Relaxed structures: F-43m ZnTe(110) on Ia-3 Ho2O3(110)

6 cells of ZnTe(110) on 2 of Ho2O3(110), with [1-1-1] along [001]; the film is strained by −0.4% and −0.4% in the plane and +0.4% along its normal. The learned potential PET-MAD placed the film on the substrate, for up to three pairs of terminations. DFT then relaxed up to 6 Å on each side of the interface, with the rest of the substrate held and the rest of the film rigid, and the same atoms of each slab alone.

The interface (80 Ho, 120 O, 54 Te and 54 Zn atoms), relaxed in r2SCAN+rVV10:
308
Lattice="6.0621 8.573 0 -12.1241 8.573 0 0 0 50.4" pbc="T T F"
O -3.722 7.93 6.639
O 5.371 7.931 6.639
O -7.019 9.366 6.641
O 2.074 9.366 6.641
O -5.2 5.097 6.706
Ho 1.711 5.082 6.67
O -8.231 13.67 6.706
Ho -1.32 13.655 6.67
O -0.445 5.47 6.84
O -3.476 14.043 6.84
Ho -1.734 7.216 6.899
Ho -7.79 11.469 6.875
Ho 1.304 11.469 6.875
Ho -4.764 15.79 6.899
O 2.014 3.032 6.967
O -2.653 3.249 7.034
O -1.018 11.605 6.967
O -5.684 11.822 7.034
Ho -4.87 9.745 7.064
Ho 4.224 9.745 7.064
Ho -4.736 6.539 8.27
Ho 4.357 6.539 8.27
O -9.849 8.485 8.288
O -0.756 8.485 8.288
O -7.084 6.332 8.405
O 2.009 6.332 8.405
Ho -1.49 4.251 8.534
Ho -4.521 12.824 8.534
O -0.491 2.248 8.567
Ho -7.604 8.553 8.601
Ho 1.489 8.553 8.601
O -3.522 10.822 8.567
O -2.542 6.285 8.68
O -5.573 14.859 8.68
O -5.378 8.656 8.931
O 3.715 8.656 8.931
Ho -10.451 10.581 8.891
Ho -1.358 10.581 8.891
O -8.128 10.746 8.915
O 0.965 10.746 8.915
O -5.048 5.572 10.33
Ho -1.327 7.343 10.303
O -8.079 14.145 10.33
Ho -4.358 15.916 10.303
O -2.55 3.222 10.354
O -0.475 5.216 10.435
O -5.581 11.795 10.354
O -3.506 13.789 10.435
Ho -1.342 1.348 10.516
Ho -7.377 5.638 10.534
Ho 1.716 5.639 10.534
Ho -4.373 9.921 10.516
O 2.035 3.442 10.608
O -0.997 12.015 10.608
O -8.261 7.784 10.675
O 0.833 7.784 10.675
O -11.285 9.36 10.694
O -2.192 9.36 10.694
Ho -4.73 3.365 10.757
Ho -7.761 11.938 10.757
O -5.214 8.567 12.08
O 3.879 8.567 12.08
Ho -1.712 4.426 12.16
O -2.309 6.666 12.168
Ho -4.743 12.998 12.16
O -5.34 15.239 12.168
O -8.371 10.397 12.313
O 0.722 10.397 12.313
Ho 1.516 2.143 12.401
Ho -4.547 6.43 12.401
Ho 4.547 6.43 12.401
Ho -1.516 10.716 12.401
O -0.722 2.463 12.489
O -3.753 11.036 12.489
O -6.784 6.194 12.633
O 2.309 6.194 12.633
Ho -7.381 8.434 12.642
Ho 1.712 8.434 12.642
O -3.879 4.292 12.722
O -6.91 12.865 12.722
Ho -1.319 0.933 14.016
Ho -4.35 9.506 14.016
O 2.183 3.49 14.092
O -0.848 5.078 14.102
O -0.848 12.063 14.092
O -3.879 13.651 14.102
O -11.132 9.421 14.18
O -2.039 9.421 14.18
Ho -1.712 7.223 14.257
O -8.624 7.648 14.334
O 0.468 7.648 14.334
Ho -7.774 11.51 14.257
Ho 1.319 11.51 14.257
Ho -4.743 15.797 14.257
O -4.023 7.323 14.412
O 5.07 7.323 14.412
O -6.531 9.651 14.422
O 2.562 9.651 14.422
Ho -7.774 5.497 14.498
Ho 1.319 5.497 14.498
O -3.753 4.203 15.793
O -6.784 12.776 15.793
O -0.992 2.098 15.881
Ho 1.319 2.282 15.873
O -4.023 10.671 15.881
Ho -1.712 10.855 15.873
O -6.531 6.57 16.025
O 2.562 6.57 16.025
Ho -1.516 4.287 16.113
Ho -7.578 8.573 16.113
Ho 1.515 8.573 16.113
Ho -4.546 12.86 16.113
O -8.624 10.576 16.201
O 0.469 10.576 16.201
O -2.039 6.475 16.346
O -5.07 15.048 16.346
O 0.722 4.37 16.434
Ho -4.35 6.291 16.354
O -2.309 12.943 16.434
Ho -7.381 14.864 16.354
Ho -4.35 3.076 17.729
Ho -7.381 11.649 17.729
O -8.625 7.495 17.804
O 0.469 7.495 17.804
O -11.132 9.823 17.814
O -2.039 9.823 17.814
O -6.531 9.498 17.892
O 2.562 9.498 17.892
Ho -1.319 1.349 17.969
Ho -7.381 5.636 17.969
Ho 1.712 5.636 17.969
O -4.023 7.725 18.046
O 5.07 7.725 18.046
Ho -4.35 9.922 17.969
O -2.183 3.495 18.125
O -5.214 5.083 18.135
O -5.214 12.069 18.125
O -8.245 13.656 18.135
Ho -10.805 7.64 18.21
Ho -1.712 7.64 18.21
O 0.823 4.283 19.491
O -2.173 12.857 19.54
Ho -7.78 8.711 19.574
Ho 1.316 8.726 19.601
O -8.384 10.932 19.564
O 0.741 10.997 19.656
O -5.317 14.689 19.735
Ho 1.508 2.151 19.806
O -2.315 6.102 19.753
Ho -4.547 6.401 19.817
Ho -1.5 10.702 19.842
Ho -7.564 15.01 19.841
O -6.786 6.742 19.903
O 2.327 6.772 19.903
Ho -4.326 12.733 20.023
O -0.727 1.889 20.058
Ho -1.319 4.125 20.067
O -9.956 8.56 20.113
O -0.857 8.577 20.118
O -3.746 10.491 20.051
Ho 1.744 5.24 21.444
Ho -7.343 5.263 21.495
O -3.952 7.779 21.534
O -6.917 9.369 21.506
O -5.09 5.121 21.6
O 5.289 7.695 21.623
O 2.135 9.423 21.563
O -8.078 13.73 21.595
Ho -1.734 7.19 21.747
Ho -7.77 11.535 21.669
O -5.557 11.951 21.741
Ho -4.694 15.858 21.675
O 2.073 3.056 21.782
O -2.547 3.337 21.846
Ho 1.311 11.508 21.78
O -0.454 5.343 21.851
Ho -4.786 9.781 21.88
O -0.981 11.574 21.934
O -3.533 13.943 21.908
Ho -1.626 1.212 22.057
O -9.825 8.644 23.017
O -0.715 8.595 23.067
O 2.076 6.416 23.21
O -6.982 6.559 23.162
Ho -4.762 6.683 23.242
Ho 4.297 6.595 23.34
O -0.327 2.409 23.39
Ho -1.479 4.298 23.436
O -2.722 6.039 23.363
Ho 1.551 8.483 23.448
O -3.524 10.793 23.406
Ho -4.533 12.835 23.401
Ho -7.611 8.639 23.508
Ho -10.303 10.599 23.645
O -8.107 10.793 23.645
O 3.714 8.601 23.657
Ho -1.326 10.465 23.732
O -5.405 8.797 23.901
O 0.856 10.677 24.087
O -5.788 14.474 24.128
Zn -4.301 9.902 25.073
Zn -5.022 14.699 25.921
Zn 1.341 10.533 25.995
Te 2.606 4.047 26.143
Te -2.815 8.065 26.111
Te -3.131 3.99 26.228
Te -9.441 8.235 26.233
Te -3.343 12.461 26.181
Te 2.584 8.195 26.459
Zn -4.37 6.162 26.884
Zn 1.321 6.076 27.026
Zn -10.58 10.415 26.984
Te -6.313 10.364 28.147
Te -0.285 10.498 28.249
Zn -7.87 12.429 28.331
Te -6.409 14.635 28.255
Te -6.453 6.156 28.389
Zn -7.947 8.384 28.433
Zn -1.93 12.534 28.404
Zn 4.176 8.155 28.522
Zn -1.89 8.447 28.509
Te -0.434 1.788 28.575
Zn -1.933 3.933 28.551
Te -0.539 6.135 28.713
Te 2.723 3.947 30.53
Zn -5.072 10.441 30.457
Zn 1.075 10.396 30.527
Zn -4.967 14.665 30.511
Te -3.482 3.971 30.637
Zn -4.95 6.162 30.578
Te -9.466 8.225 30.582
Te -3.454 8.334 30.599
Te 2.632 8.26 30.631
Te -3.423 12.535 30.567
Zn 1.191 1.818 30.661
Zn 1.199 6.067 30.671
Te -0.383 1.831 32.74
Zn -1.909 3.976 32.741
Te -6.445 6.118 32.74
Te -0.383 6.118 32.74
Zn -7.971 8.263 32.741
Zn -1.909 8.263 32.741
Zn 4.153 8.263 32.741
Te -6.445 10.405 32.74
Te -0.383 10.405 32.74
Zn -7.971 12.549 32.741
Zn -1.909 12.549 32.741
Te -6.445 14.691 32.74
Zn 1.122 1.833 34.901
Te -3.414 3.975 34.9
Te 2.648 3.975 34.9
Zn -4.94 6.119 34.901
Zn 1.122 6.119 34.901
Te -9.476 8.261 34.9
Te -3.414 8.261 34.9
Te 2.648 8.261 34.9
Zn -4.94 10.406 34.901
Zn 1.122 10.406 34.901
Te -3.414 12.548 34.9
Zn -4.94 14.692 34.901
Te -0.383 1.831 37.06
Zn -1.909 3.976 37.06
Te -6.445 6.118 37.06
Te -0.383 6.118 37.06
Zn -7.971 8.263 37.06
Zn -1.909 8.263 37.06
Zn 4.153 8.263 37.06
Te -6.445 10.405 37.06
Te -0.383 10.405 37.06
Zn -7.971 12.549 37.06
Zn -1.909 12.549 37.06
Te -6.445 14.691 37.06
Zn 1.135 1.827 39.189
Te -3.398 3.969 39.234
Te 2.664 3.969 39.234
Zn -4.927 6.113 39.189
Zn 1.135 6.114 39.189
Te -9.46 8.255 39.234
Te -3.398 8.255 39.234
Te 2.664 8.255 39.234
Zn -4.927 10.4 39.189
Zn 1.135 10.4 39.189
Te -3.399 12.542 39.234
Zn -4.927 14.687 39.189
Te -0.393 1.82 41.34
Te -6.455 6.107 41.34
Te -0.393 6.107 41.34
Te -6.455 10.393 41.34
Te -0.393 10.393 41.34
Te -6.455 14.68 41.34
Zn -1.927 3.964 41.453
Zn -7.989 8.25 41.453
Zn -1.927 8.25 41.453
Zn 4.135 8.25 41.453
Zn -7.989 12.537 41.453
Zn -1.927 12.537 41.453
Zn -4.473 6.106 42.989
Zn 1.59 6.106 42.989
Zn -10.535 10.393 42.989
Zn -4.473 10.393 42.989
Zn 1.589 10.393 42.989
Zn -4.473 14.68 42.989
Te -3.25 3.962 43.722
Te -9.312 8.249 43.722
Te -3.25 8.249 43.722
Te 2.812 8.249 43.722
Te -9.312 12.536 43.722
Te -3.25 12.536 43.722

The strained slab of F-43m ZnTe(110) alone (54 Te and 54 Zn atoms), relaxed in r2SCAN+rVV10:
108
Lattice="6.0621 8.573 0 -12.1241 8.573 0 0 0 30.72" pbc="T T F"
Te -3.232 3.979 6.539
Te -9.294 8.265 6.539
Te -3.233 8.263 6.543
Te 2.826 8.262 6.542
Te -9.296 12.55 6.54
Te -3.231 12.551 6.541
Zn -4.45 6.12 7.277
Zn 1.609 6.12 7.274
Zn -10.514 10.407 7.276
Zn -4.449 10.408 7.279
Zn 1.613 10.408 7.276
Zn -4.448 14.694 7.277
Zn -1.907 3.979 8.809
Zn -7.969 8.267 8.809
Zn -1.906 8.265 8.81
Zn 4.154 8.264 8.81
Zn -7.971 12.551 8.81
Zn -1.907 12.553 8.811
Te -0.374 1.833 8.921
Te -6.436 6.122 8.922
Te -0.372 6.121 8.922
Te -6.436 10.408 8.924
Te -0.373 10.408 8.922
Te -6.435 14.692 8.924
Te -3.38 3.97 11.026
Te 2.681 3.97 11.027
Te -9.442 8.255 11.026
Te -3.38 8.256 11.026
Te 2.681 8.257 11.027
Te -3.381 12.543 11.027
Zn 1.154 1.826 11.07
Zn -4.908 6.114 11.069
Zn 1.155 6.114 11.071
Zn -4.907 10.4 11.07
Zn 1.154 10.401 11.07
Zn -4.907 14.685 11.071
Te -0.367 1.818 13.2
Zn -1.893 3.963 13.201
Te -6.429 6.105 13.2
Te -0.367 6.105 13.2
Zn -7.955 8.249 13.201
Zn -1.893 8.249 13.201
Zn 4.169 8.249 13.201
Te -6.429 10.391 13.2
Te -0.367 10.391 13.2
Zn -7.955 12.536 13.201
Zn -1.893 12.536 13.201
Te -6.429 14.678 13.2
Zn 1.138 1.82 15.36
Te -3.398 3.962 15.36
Te 2.664 3.962 15.36
Zn -4.924 6.106 15.36
Zn 1.138 6.106 15.36
Te -9.46 8.248 15.36
Te -3.398 8.248 15.36
Te 2.664 8.248 15.36
Zn -4.924 10.393 15.36
Zn 1.138 10.393 15.36
Te -3.398 12.535 15.36
Zn -4.924 14.679 15.36
Te -0.367 1.818 17.519
Zn -1.893 3.963 17.52
Te -6.429 6.105 17.519
Te -0.367 6.105 17.519
Zn -7.955 8.249 17.52
Zn -1.893 8.249 17.52
Zn 4.169 8.249 17.52
Te -6.429 10.391 17.519
Te -0.367 10.391 17.519
Zn -7.955 12.536 17.52
Zn -1.893 12.536 17.52
Te -6.429 14.678 17.519
Zn 1.151 1.814 19.648
Zn -4.911 6.1 19.648
Zn 1.151 6.1 19.648
Zn -4.911 10.387 19.648
Zn 1.151 10.387 19.648
Zn -4.911 14.673 19.648
Te -3.382 3.956 19.694
Te 2.68 3.956 19.694
Te -9.444 8.242 19.694
Te -3.382 8.242 19.694
Te 2.68 8.242 19.694
Te -3.382 12.529 19.694
Te -0.377 1.807 21.8
Te -6.439 6.093 21.8
Te -0.377 6.093 21.8
Te -6.439 10.38 21.8
Te -0.377 10.38 21.8
Te -6.439 14.666 21.8
Zn -1.911 3.951 21.912
Zn -7.973 8.237 21.912
Zn -1.911 8.237 21.912
Zn 4.151 8.237 21.912
Zn -7.973 12.524 21.912
Zn -1.911 12.524 21.912
Zn -4.457 6.093 23.448
Zn 1.606 6.093 23.448
Zn -10.519 10.38 23.448
Zn -4.457 10.38 23.448
Zn 1.606 10.38 23.448
Zn -4.457 14.666 23.448
Te -3.234 3.949 24.181
Te -9.296 8.236 24.181
Te -3.234 8.236 24.181
Te 2.828 8.236 24.181
Te -9.296 12.522 24.181
Te -3.234 12.522 24.181

The interface (80 Ho, 120 O, 54 Te and 54 Zn atoms), relaxed in r2SCAN+rVV10:
308
Lattice="6.0621 8.573 0 -12.1241 8.573 0 0 0 50.4" pbc="T T F"
O 0.842 4.227 6.542
O -2.189 12.8 6.542
O -8.315 10.906 6.601
O 0.778 10.906 6.601
Ho -7.83 8.787 6.721
Ho 1.264 8.787 6.721
O -2.484 5.887 6.754
O -6.668 6.913 6.789
O 2.425 6.913 6.789
O -5.515 14.46 6.754
Ho 1.524 2.198 6.904
Ho -4.517 6.477 6.941
Ho 4.576 6.478 6.941
Ho -1.507 10.771 6.904
O -0.674 1.921 7.111
Ho -1.246 4.128 7.092
O -3.705 10.494 7.111
Ho -4.277 12.701 7.092
O -9.868 8.585 7.155
O -0.775 8.585 7.155
Ho -7.388 5.299 8.263
Ho 1.705 5.299 8.263
O -5.087 5.184 8.54
O -3.882 7.761 8.512
O 5.211 7.761 8.512
O -8.118 13.757 8.54
Ho -1.695 7.21 8.587
O -6.921 9.364 8.565
O 2.172 9.364 8.565
Ho -4.726 15.783 8.587
Ho -7.758 11.539 8.656
Ho 1.335 11.539 8.656
O 2.053 3.067 8.833
O -2.546 3.356 8.808
O -0.467 5.348 8.803
O -0.978 11.64 8.833
O -5.577 11.929 8.808
O -3.498 13.921 8.803
Ho -1.675 1.241 8.916
Ho -4.706 9.814 8.916
O -9.826 8.477 10.226
O -0.733 8.477 10.226
O -7.064 6.371 10.3
O 2.029 6.371 10.3
Ho -4.75 6.563 10.342
Ho 4.343 6.563 10.342
O -0.46 2.288 10.493
O -3.491 10.861 10.493
Ho -1.501 4.295 10.565
O -2.557 6.288 10.632
Ho -7.582 8.571 10.577
Ho 1.511 8.571 10.577
Ho -4.532 12.868 10.565
O -5.588 14.861 10.632
Ho -10.403 10.588 10.794
Ho -1.31 10.588 10.794
O -8.098 10.78 10.789
O 0.996 10.78 10.789
O -5.326 8.642 10.891
O 3.767 8.642 10.891
Ho -10.412 7.362 12.204
Ho -1.319 7.362 12.204
O -2.562 3.208 12.279
O -5.07 5.537 12.289
O -5.593 11.782 12.279
O -8.101 14.11 12.289
Ho -1.319 1.349 12.445
O -0.469 5.212 12.367
Ho -7.381 5.636 12.445
Ho 1.712 5.636 12.445
Ho -4.35 9.922 12.445
O -3.5 13.785 12.367
O 2.039 3.439 12.522
O -0.992 12.012 12.522
O -8.245 7.782 12.6
O 0.848 7.782 12.6
O -11.276 9.37 12.61
O -2.183 9.37 12.61
Ho -4.743 3.354 12.685
Ho -7.774 11.927 12.685
O -5.214 8.567 13.98
O 3.879 8.567 13.98
Ho -1.712 4.426 14.06
O -2.309 6.666 14.068
Ho -4.743 12.998 14.06
O -5.34 15.239 14.068
O -8.371 10.397 14.213
O 0.722 10.397 14.213
Ho 1.516 2.143 14.301
Ho -4.547 6.43 14.301
Ho 4.547 6.43 14.301
Ho -1.516 10.716 14.301
O -0.722 2.463 14.389
O -3.753 11.036 14.389
O -6.784 6.194 14.533
O 2.309 6.194 14.533
Ho -7.381 8.434 14.541
Ho 1.712 8.434 14.541
O -3.879 4.292 14.621
O -6.91 12.865 14.621
Ho -1.319 0.933 15.916
Ho -4.35 9.506 15.916
O 2.183 3.49 15.992
O -0.848 5.078 16.001
O -0.848 12.063 15.992
O -3.879 13.651 16.001
O -11.132 9.421 16.08
O -2.039 9.421 16.08
Ho -1.712 7.223 16.157
O -8.624 7.648 16.234
O 0.468 7.648 16.234
Ho -7.774 11.51 16.157
Ho 1.319 11.51 16.157
Ho -4.743 15.797 16.157
O -4.023 7.323 16.312
O 5.07 7.323 16.312
O -6.531 9.651 16.322
O 2.562 9.651 16.322
Ho -7.774 5.497 16.398
Ho 1.319 5.497 16.398
O -3.753 4.203 17.692
O -6.784 12.776 17.692
O -0.992 2.098 17.78
Ho 1.319 2.282 17.772
O -4.023 10.671 17.78
Ho -1.712 10.855 17.772
O -6.531 6.57 17.925
O 2.562 6.57 17.925
Ho -1.516 4.287 18.013
Ho -7.578 8.573 18.013
Ho 1.515 8.573 18.013
Ho -4.546 12.86 18.013
O -8.624 10.576 18.101
O 0.469 10.576 18.101
O -2.039 6.475 18.245
O -5.07 15.048 18.245
O 0.722 4.37 18.334
Ho -4.35 6.291 18.254
O -2.309 12.943 18.334
Ho -7.381 14.864 18.254
Ho -4.333 3.102 19.638
Ho -7.414 11.652 19.624
O -8.649 7.498 19.688
O 0.464 7.483 19.699
O -2.048 9.81 19.693
O -6.545 9.508 19.777
O 2.576 9.498 19.784
O -11.111 9.826 19.762
Ho -4.359 9.898 19.84
Ho -1.323 1.36 19.871
Ho -7.371 5.645 19.862
Ho 1.728 5.627 19.87
O -4.018 7.738 19.907
O 5.106 7.717 19.937
O -2.155 3.524 20.046
O -5.221 5.108 20.01
O -5.233 12.076 20.025
O -8.238 13.663 20.007
Ho -1.723 7.649 20.074
Ho -4.757 16.211 20.114
O 0.712 10.924 21.445
O 0.948 4.236 21.474
Ho -7.769 8.698 21.477
Ho 1.324 8.703 21.482
O -8.44 10.939 21.481
O -2.232 12.905 21.476
O -2.337 6.158 21.653
Ho -1.506 10.724 21.735
O -5.234 14.694 21.75
Ho 1.481 2.111 21.79
Ho 4.526 6.417 21.794
Ho -4.593 6.509 21.792
O -6.823 6.745 21.776
O 2.321 6.746 21.788
O -3.763 10.47 21.92
Ho -4.408 12.657 21.914
O -0.739 1.932 21.955
Ho -1.331 4.179 22.084
O -0.857 8.592 22.065
O -9.94 8.564 22.167
O -5.135 4.996 23.163
O 5.294 7.879 23.232
O -6.738 9.425 23.202
Ho 1.742 5.202 23.285
O 2.206 9.392 23.347
O -8.18 13.542 23.273
Ho -1.235 13.712 23.274
Ho -1.738 7.225 23.422
O -3.816 7.873 23.43
O -0.35 5.611 23.549
Ho -7.719 11.481 23.474
Ho 1.287 11.504 23.507
O -5.596 11.919 23.516
Ho -4.789 15.82 23.537
O -2.555 3.25 23.593
O -0.973 11.559 23.637
Ho -4.776 9.805 23.704
Ho 4.235 9.753 23.656
O 1.961 2.971 23.953
O -3.113 14.499 24.32
Zn -10.363 11.027 25.783
Zn -2.704 13.885 26.081
Te 2.071 7.315 26.152
Te 0.139 0.334 26.271
Te -6.059 4.545 26.349
Te -2.009 5.904 26.35
Te -3.851 11.502 26.329
Te -7.926 10.136 26.363
Zn -6.28 12.039 26.894
Zn -4.439 6.398 26.97
Zn -0.331 7.731 27.017
Zn 3.688 9.147 26.969
Te 1.13 3.771 28.268
Zn 2.517 5.973 28.413
Te -9.063 6.671 28.399
Zn -1.347 4.539 28.51
Zn 0.467 11.809 28.529
Te -7.016 13.943 28.492
Zn -5.457 16.101 28.534
Te -3.023 2.471 28.563
Zn -7.611 8.84 28.609
Zn -3.464 10.329 28.589
Te -5.046 8.227 28.654
Te -0.942 9.596 28.652
Zn 1.535 2.518 30.59
Te 2.091 7.387 30.64
Zn -2.509 13.911 30.641
Te 0.044 0.334 30.689
Te -6.038 4.604 30.719
Te -1.951 5.967 30.667
Zn -4.478 6.715 30.721
Zn 3.558 9.573 30.706
Te -8.069 10.33 30.709
Te -4.01 11.758 30.714
Zn -6.543 12.484 30.662
Zn -0.427 8.109 30.756
Te -2.987 2.441 32.841
Te 1.054 3.87 32.841
Zn -1.476 4.593 32.842
Zn 2.565 6.022 32.842
Te -9.049 6.728 32.841
Te -5.008 8.156 32.841
Zn -7.538 8.88 32.842
Te -0.966 9.585 32.841
Zn -3.497 10.309 32.842
Zn 0.544 11.738 32.842
Te -7.029 13.872 32.841
Zn -5.518 16.024 32.842
Te 0.044 0.298 35.001
Zn 1.555 2.45 35.002
Te -6.018 4.584 35.001
Te -1.977 6.013 35.001
Zn -4.507 6.737 35.002
Te 2.064 7.442 35.001
Zn -0.466 8.166 35.002
Zn 3.575 9.594 35.002
Te -8.039 10.3 35.001
Te -3.998 11.729 35.001
Zn -6.528 12.452 35.002
Zn -2.487 13.881 35.002
Te -2.987 2.441 37.161
Te 1.054 3.87 37.161
Zn -1.476 4.593 37.161
Zn 2.565 6.022 37.161
Te -9.049 6.728 37.161
Te -5.008 8.156 37.161
Zn -7.538 8.88 37.161
Te -0.966 9.585 37.161
Zn -3.497 10.309 37.161
Zn 0.544 11.738 37.161
Te -7.029 13.872 37.161
Zn -5.518 16.024 37.161
Te 0.054 0.285 39.335
Zn 1.564 2.44 39.29
Te -6.007 4.571 39.335
Te -1.966 6 39.335
Zn -4.498 6.727 39.29
Te 2.075 7.429 39.335
Zn -0.456 8.156 39.29
Zn 3.585 9.585 39.29
Te -8.028 10.287 39.335
Te -3.987 11.716 39.335
Zn -6.518 12.442 39.29
Zn -2.477 13.871 39.29
Te -2.98 2.454 41.441
Te 1.062 3.883 41.441
Te -9.042 6.74 41.441
Te -5 8.169 41.441
Te -0.959 9.598 41.441
Te -7.021 13.885 41.441
Zn -1.471 4.615 41.554
Zn 2.571 6.043 41.554
Zn -7.533 8.901 41.554
Zn -3.492 10.33 41.554
Zn 0.55 11.759 41.554
Zn -5.512 16.045 41.554
Zn -4.339 6.3 43.09
Zn -0.298 7.729 43.09
Zn 3.743 9.158 43.09
Zn -10.402 10.587 43.09
Zn -6.36 12.016 43.09
Zn -2.319 13.445 43.09
Te -5.952 4.433 43.823
Te -1.911 5.862 43.823
Te 2.131 7.291 43.823
Te -12.014 8.72 43.823
Te -7.973 10.149 43.823
Te -3.931 11.578 43.823
